Relaxed surfaces of YAu3Zn2 (Pmmn)

Miller indices refer to the conventional cell with roughly a = 4.6 Å, b = 9.5 Å, c = 10.1 Å. A slab's termination, or an adsorbate's site, needn't be the most stable one. Unless it was free, the lattice is the bulk crystal's, which may come from another functional.

A (012) slab (24 Au, 8 Y and 16 Zn atoms), relaxed in r2SCAN:
48
Lattice="4.6042 0 0 0 21.4264 0 0 0 24.7523" pbc="T T F"
Zn 3.453 1.673 7.938
Au 1.151 2.811 8.708
Zn 1.151 0.263 8.841
Au 1.151 5.719 8.779
Zn 3.453 4.398 8.884
Au 3.453 13.624 8.877
Au 1.151 15.403 8.881
Zn 3.453 16.389 8.991
Au 3.453 20.617 8.99
Au 3.453 10.937 9.642
Y 1.151 18.61 9.641
Y 3.453 7.61 9.756
Au 1.151 9.498 10.536
Y 1.151 12.633 10.53
Y 3.453 1.869 10.841
Zn 1.151 4.062 10.992
Au 1.151 6.768 11.379
Au 3.453 17.415 11.417
Zn 3.453 19.937 11.525
Au 3.453 14.566 11.582
Zn 1.151 16.06 11.553
Au 1.151 21.116 11.595
Au 3.453 4.941 11.782
Zn 3.453 10.029 12.09
Zn 1.151 18.548 12.662
Au 1.151 2.21 12.97
Au 3.453 7.461 13.157
Zn 1.151 8.639 13.228
Zn 3.453 12.517 13.199
Au 1.151 14.01 13.17
Au 1.151 11.162 13.336
Au 3.453 0.383 13.373
Zn 3.453 3.089 13.76
Y 1.151 5.281 13.911
Y 3.453 15.944 14.222
Au 3.453 19.078 14.217
Y 1.151 20.967 14.996
Y 3.453 9.967 15.111
Au 1.151 17.64 15.11
Au 1.151 7.96 15.763
Zn 1.151 12.188 15.761
Zn 1.151 2.753 15.868
Zn 3.453 6.888 15.911
Au 3.453 13.174 15.871
Au 1.151 14.953 15.876
Au 3.453 1.431 15.973
Au 3.453 4.339 16.045
Zn 1.151 5.477 16.815

A (012) slab with H added as an adsorbate (48 Au, 1 H, 16 Y and 32 Zn atoms), relaxed in r2SCAN with the first 64 atoms held:
97
Lattice="9.2083 0 0 0 21.4264 0 0 0 24.7523" pbc="T T F"
Zn 3.453 1.673 6.688
Zn 8.057 1.673 6.688
Au 1.151 2.811 7.458
Au 5.755 2.811 7.458
Au 1.151 5.719 7.529
Au 5.755 5.719 7.529
Zn 1.151 0.263 7.591
Zn 5.755 0.263 7.591
Zn 3.453 4.398 7.634
Zn 8.057 4.398 7.634
Au 3.453 13.624 7.627
Au 8.057 13.624 7.627
Au 1.151 15.403 7.631
Au 5.755 15.403 7.631
Zn 3.453 16.389 7.741
Zn 8.057 16.389 7.741
Au 3.453 20.617 7.74
Au 8.057 20.617 7.74
Au 3.453 10.937 8.392
Au 8.057 10.937 8.392
Y 1.151 18.61 8.391
Y 5.755 18.61 8.391
Y 3.453 7.61 8.506
Y 8.057 7.61 8.506
Au 1.151 9.498 9.286
Au 5.755 9.498 9.286
Y 1.151 12.633 9.28
Y 5.755 12.633 9.28
Y 3.453 1.869 9.591
Y 8.057 1.869 9.591
Zn 1.151 4.062 9.742
Zn 5.755 4.062 9.742
Au 1.151 6.768 10.129
Au 5.755 6.768 10.129
Au 3.453 17.415 10.167
Au 8.057 17.415 10.167
Au 3.453 14.566 10.332
Au 8.057 14.566 10.332
Zn 1.151 16.06 10.303
Zn 5.755 16.06 10.303
Zn 3.453 19.937 10.275
Zn 8.057 19.937 10.275
Au 1.151 21.116 10.345
Au 5.755 21.116 10.345
Au 3.453 4.941 10.532
Au 8.057 4.941 10.532
Zn 3.453 10.029 10.84
Zn 8.057 10.029 10.84
Zn 1.151 18.548 11.412
Zn 5.755 18.548 11.412
Au 1.151 2.21 11.72
Au 5.755 2.21 11.72
Au 3.453 7.461 11.907
Au 8.057 7.461 11.907
Zn 3.453 12.517 11.949
Zn 8.057 12.517 11.949
Au 1.151 14.01 11.92
Au 5.755 14.01 11.92
Zn 1.151 8.639 11.978
Zn 5.755 8.639 11.978
Au 3.453 0.383 12.123
Au 8.057 0.383 12.123
Au 1.151 11.162 12.086
Au 5.755 11.162 12.086
Zn 3.444 3.086 12.517
Zn 8.066 3.086 12.517
Y 1.151 5.337 12.697
Y 5.755 5.283 12.677
Y 3.449 15.949 12.969
Y 8.061 15.949 12.969
Au 3.454 19.077 12.98
Au 8.056 19.077 12.98
Y 1.151 20.97 13.755
Y 5.755 20.971 13.752
Y 3.354 9.951 13.895
Y 8.156 9.951 13.895
Au 5.755 17.641 13.861
Au 1.151 17.657 13.868
Au 5.755 7.988 14.508
Zn 5.755 12.12 14.534
Zn 1.151 12.278 14.464
Zn 5.755 2.718 14.627
Zn 1.151 2.755 14.637
Zn 3.482 6.817 14.593
Zn 8.028 6.817 14.593
Au 1.151 7.851 14.593
Au 3.479 13.192 14.623
Au 8.031 13.192 14.623
Au 5.755 14.949 14.625
Au 1.151 14.976 14.634
Au 3.447 1.396 14.735
Au 8.063 1.396 14.735
Au 3.479 4.284 14.82
Au 8.031 4.284 14.82
H 1.151 9.545 15.09
Zn 1.151 5.39 15.557
Zn 5.755 5.468 15.566

A (012) slab with H added as an adsorbate (48 Au, 1 H, 16 Y and 32 Zn atoms), relaxed in r2SCAN with the first 64 atoms held:
97
Lattice="9.2083 0 0 0 21.4264 0 0 0 24.7523" pbc="T T F"
Zn 3.453 1.673 6.688
Zn 8.057 1.673 6.688
Au 1.151 2.811 7.458
Au 5.755 2.811 7.458
Au 1.151 5.719 7.529
Au 5.755 5.719 7.529
Zn 1.151 0.263 7.591
Zn 5.755 0.263 7.591
Zn 3.453 4.398 7.634
Zn 8.057 4.398 7.634
Au 3.453 13.624 7.627
Au 8.057 13.624 7.627
Au 1.151 15.403 7.631
Au 5.755 15.403 7.631
Zn 3.453 16.389 7.741
Zn 8.057 16.389 7.741
Au 3.453 20.617 7.74
Au 8.057 20.617 7.74
Au 3.453 10.937 8.392
Au 8.057 10.937 8.392
Y 1.151 18.61 8.391
Y 5.755 18.61 8.391
Y 3.453 7.61 8.506
Y 8.057 7.61 8.506
Au 1.151 9.498 9.286
Au 5.755 9.498 9.286
Y 1.151 12.633 9.28
Y 5.755 12.633 9.28
Y 3.453 1.869 9.591
Y 8.057 1.869 9.591
Zn 1.151 4.062 9.742
Zn 5.755 4.062 9.742
Au 1.151 6.768 10.129
Au 5.755 6.768 10.129
Au 3.453 17.415 10.167
Au 8.057 17.415 10.167
Au 3.453 14.566 10.332
Au 8.057 14.566 10.332
Zn 1.151 16.06 10.303
Zn 5.755 16.06 10.303
Zn 3.453 19.937 10.275
Zn 8.057 19.937 10.275
Au 1.151 21.116 10.345
Au 5.755 21.116 10.345
Au 3.453 4.941 10.532
Au 8.057 4.941 10.532
Zn 3.453 10.029 10.84
Zn 8.057 10.029 10.84
Zn 1.151 18.548 11.412
Zn 5.755 18.548 11.412
Au 1.151 2.21 11.72
Au 5.755 2.21 11.72
Au 3.453 7.461 11.907
Au 8.057 7.461 11.907
Zn 3.453 12.517 11.949
Zn 8.057 12.517 11.949
Au 1.151 14.01 11.92
Au 5.755 14.01 11.92
Zn 1.151 8.639 11.978
Zn 5.755 8.639 11.978
Au 3.453 0.383 12.123
Au 8.057 0.383 12.123
Au 1.151 11.162 12.086
Au 5.755 11.162 12.086
Zn 3.454 3.08 12.528
Zn 8.057 3.076 12.534
Y 1.154 5.283 12.676
Y 5.741 5.29 12.667
Y 3.454 15.946 12.967
Y 8.061 15.946 12.967
Au 3.459 19.07 12.968
Au 8.056 19.075 12.968
Y 1.155 20.945 13.726
Y 5.756 20.963 13.757
Y 3.443 9.96 13.858
Y 8.073 9.968 13.857
Au 5.758 17.647 13.866
Au 1.153 17.651 13.865
Zn 1.171 2.809 14.493
Au 1.167 7.932 14.521
Au 5.755 7.997 14.528
Zn 1.152 12.206 14.507
Zn 5.759 12.181 14.517
Zn 5.825 2.77 14.619
Au 3.46 13.197 14.615
Au 8.056 13.201 14.622
Au 1.153 14.963 14.628
Au 5.757 14.959 14.627
Au 3.549 1.422 14.719
Zn 3.469 6.869 14.664
Zn 8.058 6.917 14.677
Au 7.965 1.354 14.795
Au 3.518 4.312 14.813
Au 8.066 4.366 14.778
H 0.576 1.226 15.188
Zn 1.187 5.43 15.567
Zn 5.782 5.514 15.565

A (012) slab with H added as an adsorbate (48 Au, 1 H, 16 Y and 32 Zn atoms), relaxed in r2SCAN with the first 64 atoms held:
97
Lattice="9.2083 0 0 0 21.4264 0 0 0 24.7523" pbc="T T F"
Zn 3.453 1.673 6.688
Zn 8.057 1.673 6.688
Au 1.151 2.811 7.458
Au 5.755 2.811 7.458
Au 1.151 5.719 7.529
Au 5.755 5.719 7.529
Zn 1.151 0.263 7.591
Zn 5.755 0.263 7.591
Zn 3.453 4.398 7.634
Zn 8.057 4.398 7.634
Au 3.453 13.624 7.627
Au 8.057 13.624 7.627
Au 1.151 15.403 7.631
Au 5.755 15.403 7.631
Zn 3.453 16.389 7.741
Zn 8.057 16.389 7.741
Au 3.453 20.617 7.74
Au 8.057 20.617 7.74
Au 3.453 10.937 8.392
Au 8.057 10.937 8.392
Y 1.151 18.61 8.391
Y 5.755 18.61 8.391
Y 3.453 7.61 8.506
Y 8.057 7.61 8.506
Au 1.151 9.498 9.286
Au 5.755 9.498 9.286
Y 1.151 12.633 9.28
Y 5.755 12.633 9.28
Y 3.453 1.869 9.591
Y 8.057 1.869 9.591
Zn 1.151 4.062 9.742
Zn 5.755 4.062 9.742
Au 1.151 6.768 10.129
Au 5.755 6.768 10.129
Au 3.453 17.415 10.167
Au 8.057 17.415 10.167
Au 3.453 14.566 10.332
Au 8.057 14.566 10.332
Zn 1.151 16.06 10.303
Zn 5.755 16.06 10.303
Zn 3.453 19.937 10.275
Zn 8.057 19.937 10.275
Au 1.151 21.116 10.345
Au 5.755 21.116 10.345
Au 3.453 4.941 10.532
Au 8.057 4.941 10.532
Zn 3.453 10.029 10.84
Zn 8.057 10.029 10.84
Zn 1.151 18.548 11.412
Zn 5.755 18.548 11.412
Au 1.151 2.21 11.72
Au 5.755 2.21 11.72
Au 3.453 7.461 11.907
Au 8.057 7.461 11.907
Zn 3.453 12.517 11.949
Zn 8.057 12.517 11.949
Au 1.151 14.01 11.92
Au 5.755 14.01 11.92
Zn 1.151 8.639 11.978
Zn 5.755 8.639 11.978
Au 3.453 0.383 12.123
Au 8.057 0.383 12.123
Au 1.151 11.162 12.086
Au 5.755 11.162 12.086
Zn 3.447 3.094 12.522
Zn 8.063 3.094 12.522
Y 1.151 5.318 12.685
Y 5.755 5.291 12.669
Y 3.453 15.958 12.968
Y 8.057 15.958 12.968
Au 3.446 19.072 12.972
Au 8.065 19.072 12.972
Y 1.151 20.966 13.748
Y 5.755 20.967 13.743
Y 3.29 9.968 13.91
Y 8.22 9.968 13.91
Au 1.151 17.626 13.87
Au 5.755 17.648 13.864
Au 1.151 7.811 14.544
Au 5.755 8.104 14.524
Zn 5.755 12.119 14.534
Zn 5.755 2.744 14.612
Zn 1.151 2.753 14.61
Zn 1.151 12.204 14.632
Au 3.475 13.184 14.59
Au 8.036 13.184 14.59
Au 1.151 14.925 14.618
Au 5.755 14.956 14.63
Au 3.451 1.424 14.72
Au 8.06 1.424 14.72
Zn 3.515 6.886 14.651
Zn 7.996 6.886 14.651
Au 3.489 4.34 14.805
Au 8.021 4.34 14.805
H 1.151 10.477 15.034
Zn 1.151 5.354 15.589
Zn 5.755 5.563 15.56

A (012) slab with H added as an adsorbate (48 Au, 1 H, 16 Y and 32 Zn atoms), relaxed in r2SCAN with the first 64 atoms held:
97
Lattice="9.2083 0 0 0 21.4264 0 0 0 24.7523" pbc="T T F"
Zn 3.453 1.673 6.688
Zn 8.057 1.673 6.688
Au 1.151 2.811 7.458
Au 5.755 2.811 7.458
Au 1.151 5.719 7.529
Au 5.755 5.719 7.529
Zn 1.151 0.263 7.591
Zn 5.755 0.263 7.591
Zn 3.453 4.398 7.634
Zn 8.057 4.398 7.634
Au 3.453 13.624 7.627
Au 8.057 13.624 7.627
Au 1.151 15.403 7.631
Au 5.755 15.403 7.631
Zn 3.453 16.389 7.741
Zn 8.057 16.389 7.741
Au 3.453 20.617 7.74
Au 8.057 20.617 7.74
Au 3.453 10.937 8.392
Au 8.057 10.937 8.392
Y 1.151 18.61 8.391
Y 5.755 18.61 8.391
Y 3.453 7.61 8.506
Y 8.057 7.61 8.506
Au 1.151 9.498 9.286
Au 5.755 9.498 9.286
Y 1.151 12.633 9.28
Y 5.755 12.633 9.28
Y 3.453 1.869 9.591
Y 8.057 1.869 9.591
Zn 1.151 4.062 9.742
Zn 5.755 4.062 9.742
Au 1.151 6.768 10.129
Au 5.755 6.768 10.129
Au 3.453 17.415 10.167
Au 8.057 17.415 10.167
Au 3.453 14.566 10.332
Au 8.057 14.566 10.332
Zn 1.151 16.06 10.303
Zn 5.755 16.06 10.303
Zn 3.453 19.937 10.275
Zn 8.057 19.937 10.275
Au 1.151 21.116 10.345
Au 5.755 21.116 10.345
Au 3.453 4.941 10.532
Au 8.057 4.941 10.532
Zn 3.453 10.029 10.84
Zn 8.057 10.029 10.84
Zn 1.151 18.548 11.412
Zn 5.755 18.548 11.412
Au 1.151 2.21 11.72
Au 5.755 2.21 11.72
Au 3.453 7.461 11.907
Au 8.057 7.461 11.907
Zn 3.453 12.517 11.949
Zn 8.057 12.517 11.949
Au 1.151 14.01 11.92
Au 5.755 14.01 11.92
Zn 1.151 8.639 11.978
Zn 5.755 8.639 11.978
Au 3.453 0.383 12.123
Au 8.057 0.383 12.123
Au 1.151 11.162 12.086
Au 5.755 11.162 12.086
Zn 3.453 3.066 12.516
Zn 8.057 3.074 12.542
Y 1.135 5.309 12.664
Y 5.771 5.309 12.664
Au 3.453 19.07 12.95
Y 3.453 15.945 12.965
Y 8.057 15.951 12.962
Au 8.057 19.096 13.004
Y 1.179 20.959 13.782
Y 5.727 20.959 13.782
Y 3.453 9.951 13.855
Y 8.057 9.963 13.85
Au 1.149 17.647 13.862
Au 5.757 17.647 13.862
Au 1.163 7.944 14.518
Au 5.743 7.944 14.518
Zn 1.153 12.174 14.523
Zn 5.754 12.174 14.523
Zn 3.453 6.798 14.612
Au 3.453 13.192 14.617
Au 8.057 13.19 14.62
Au 1.148 14.95 14.622
Au 5.758 14.95 14.622
Au 8.057 1.392 14.732
Zn 1.112 2.766 14.651
Zn 5.794 2.766 14.651
Zn 8.057 6.903 14.685
Au 3.453 1.474 14.845
Au 3.453 4.24 14.818
Au 8.057 4.349 14.805
H 3.453 21.262 15.169
Zn 1.169 5.454 15.557
Zn 5.737 5.454 15.557

A (012) slab with CO added as an adsorbate (48 Au, 1 C, 1 O, 16 Y and 32 Zn atoms), relaxed in r2SCAN with the first 64 atoms held:
98
Lattice="9.2083 0 0 0 21.4264 0 0 0 24.7523" pbc="T T F"
Zn 3.453 1.673 6.688
Zn 8.057 1.673 6.688
Au 1.151 2.811 7.458
Au 5.755 2.811 7.458
Au 1.151 5.719 7.529
Au 5.755 5.719 7.529
Zn 1.151 0.263 7.591
Zn 5.755 0.263 7.591
Zn 3.453 4.398 7.634
Zn 8.057 4.398 7.634
Au 3.453 13.624 7.627
Au 8.057 13.624 7.627
Au 1.151 15.403 7.631
Au 5.755 15.403 7.631
Zn 3.453 16.389 7.741
Zn 8.057 16.389 7.741
Au 3.453 20.617 7.74
Au 8.057 20.617 7.74
Au 3.453 10.937 8.392
Au 8.057 10.937 8.392
Y 1.151 18.61 8.391
Y 5.755 18.61 8.391
Y 3.453 7.61 8.506
Y 8.057 7.61 8.506
Au 1.151 9.498 9.286
Au 5.755 9.498 9.286
Y 1.151 12.633 9.28
Y 5.755 12.633 9.28
Y 3.453 1.869 9.591
Y 8.057 1.869 9.591
Zn 1.151 4.062 9.742
Zn 5.755 4.062 9.742
Au 1.151 6.768 10.129
Au 5.755 6.768 10.129
Au 3.453 17.415 10.167
Au 8.057 17.415 10.167
Au 3.453 14.566 10.332
Au 8.057 14.566 10.332
Zn 1.151 16.06 10.303
Zn 5.755 16.06 10.303
Zn 3.453 19.937 10.275
Zn 8.057 19.937 10.275
Au 1.151 21.116 10.345
Au 5.755 21.116 10.345
Au 3.453 4.941 10.532
Au 8.057 4.941 10.532
Zn 3.453 10.029 10.84
Zn 8.057 10.029 10.84
Zn 1.151 18.548 11.412
Zn 5.755 18.548 11.412
Au 1.151 2.21 11.72
Au 5.755 2.21 11.72
Au 3.453 7.461 11.907
Au 8.057 7.461 11.907
Zn 3.453 12.517 11.949
Zn 8.057 12.517 11.949
Au 1.151 14.01 11.92
Au 5.755 14.01 11.92
Zn 1.151 8.639 11.978
Zn 5.755 8.639 11.978
Au 3.453 0.383 12.123
Au 8.057 0.383 12.123
Au 1.151 11.162 12.086
Au 5.755 11.162 12.086
Zn 3.449 3.082 12.513
Zn 8.059 3.077 12.517
Y 1.139 5.296 12.678
Y 5.758 5.27 12.671
Y 3.406 15.988 12.957
Y 8.013 15.98 12.965
Au 3.421 19.082 12.965
Au 8.042 19.082 12.965
Y 5.748 20.96 13.744
Y 1.142 20.961 13.755
Au 1.114 17.67 13.879
Au 5.722 17.688 13.865
Y 3.435 9.926 13.951
Y 8.182 9.971 13.979
Zn 0.976 12.302 14.421
Zn 5.666 12.265 14.443
Zn 3.417 6.757 14.536
Au 1.07 7.791 14.504
Au 5.703 7.917 14.49
Zn 1.14 2.725 14.646
Zn 5.754 2.704 14.622
Zn 7.968 6.8 14.633
Au 3.349 13.264 14.561
Au 7.927 13.337 14.632
Au 1.092 15.008 14.623
Au 5.663 15.031 14.631
Au 3.438 1.368 14.74
Au 8.051 1.387 14.737
Au 3.479 4.235 14.836
Au 8.038 4.273 14.82
C 1.033 10.102 15.188
Zn 1.155 5.349 15.55
Zn 5.731 5.425 15.575
O 2.113 10.215 15.8

A (012) slab with CO added as an adsorbate (48 Au, 1 C, 1 O, 16 Y and 32 Zn atoms), relaxed in r2SCAN with the first 64 atoms held:
98
Lattice="9.2083 0 0 0 21.4264 0 0 0 24.7523" pbc="T T F"
Zn 3.453 1.673 6.688
Zn 8.057 1.673 6.688
Au 1.151 2.811 7.458
Au 5.755 2.811 7.458
Au 1.151 5.719 7.529
Au 5.755 5.719 7.529
Zn 1.151 0.263 7.591
Zn 5.755 0.263 7.591
Zn 3.453 4.398 7.634
Zn 8.057 4.398 7.634
Au 3.453 13.624 7.627
Au 8.057 13.624 7.627
Au 1.151 15.403 7.631
Au 5.755 15.403 7.631
Zn 3.453 16.389 7.741
Zn 8.057 16.389 7.741
Au 3.453 20.617 7.74
Au 8.057 20.617 7.74
Au 3.453 10.937 8.392
Au 8.057 10.937 8.392
Y 1.151 18.61 8.391
Y 5.755 18.61 8.391
Y 3.453 7.61 8.506
Y 8.057 7.61 8.506
Au 1.151 9.498 9.286
Au 5.755 9.498 9.286
Y 1.151 12.633 9.28
Y 5.755 12.633 9.28
Y 3.453 1.869 9.591
Y 8.057 1.869 9.591
Zn 1.151 4.062 9.742
Zn 5.755 4.062 9.742
Au 1.151 6.768 10.129
Au 5.755 6.768 10.129
Au 3.453 17.415 10.167
Au 8.057 17.415 10.167
Au 3.453 14.566 10.332
Au 8.057 14.566 10.332
Zn 1.151 16.06 10.303
Zn 5.755 16.06 10.303
Zn 3.453 19.937 10.275
Zn 8.057 19.937 10.275
Au 1.151 21.116 10.345
Au 5.755 21.116 10.345
Au 3.453 4.941 10.532
Au 8.057 4.941 10.532
Zn 3.453 10.029 10.84
Zn 8.057 10.029 10.84
Zn 1.151 18.548 11.412
Zn 5.755 18.548 11.412
Au 1.151 2.21 11.72
Au 5.755 2.21 11.72
Au 3.453 7.461 11.907
Au 8.057 7.461 11.907
Zn 3.453 12.517 11.949
Zn 8.057 12.517 11.949
Au 1.151 14.01 11.92
Au 5.755 14.01 11.92
Zn 1.151 8.639 11.978
Zn 5.755 8.639 11.978
Au 3.453 0.383 12.123
Au 8.057 0.383 12.123
Au 1.151 11.162 12.086
Au 5.755 11.162 12.086
Zn 3.452 3.083 12.527
Zn 8.058 3.083 12.527
Y 1.151 5.296 12.67
Y 5.755 5.287 12.673
Y 3.452 15.947 12.966
Y 8.059 15.947 12.966
Au 3.454 19.073 12.965
Au 8.056 19.073 12.965
Y 1.151 20.961 13.81
Y 5.755 20.967 13.755
Y 3.454 9.958 13.855
Y 8.056 9.958 13.855
Au 1.151 17.644 13.864
Au 5.755 17.647 13.864
Au 5.755 7.947 14.515
Au 1.151 7.953 14.514
Zn 1.151 12.183 14.519
Zn 5.755 12.181 14.521
Zn 5.755 2.746 14.625
Zn 1.151 2.756 14.58
Au 3.454 13.191 14.617
Au 8.056 13.191 14.617
Au 1.151 14.95 14.627
Au 5.755 14.954 14.624
Au 3.464 1.415 14.741
Au 8.046 1.415 14.741
Zn 3.452 6.88 14.671
Zn 8.059 6.88 14.671
Au 3.454 4.333 14.804
Au 8.056 4.333 14.804
Zn 1.151 5.458 15.571
Zn 5.755 5.458 15.576
C 1.151 21.066 16.294
O 1.151 21.135 17.428
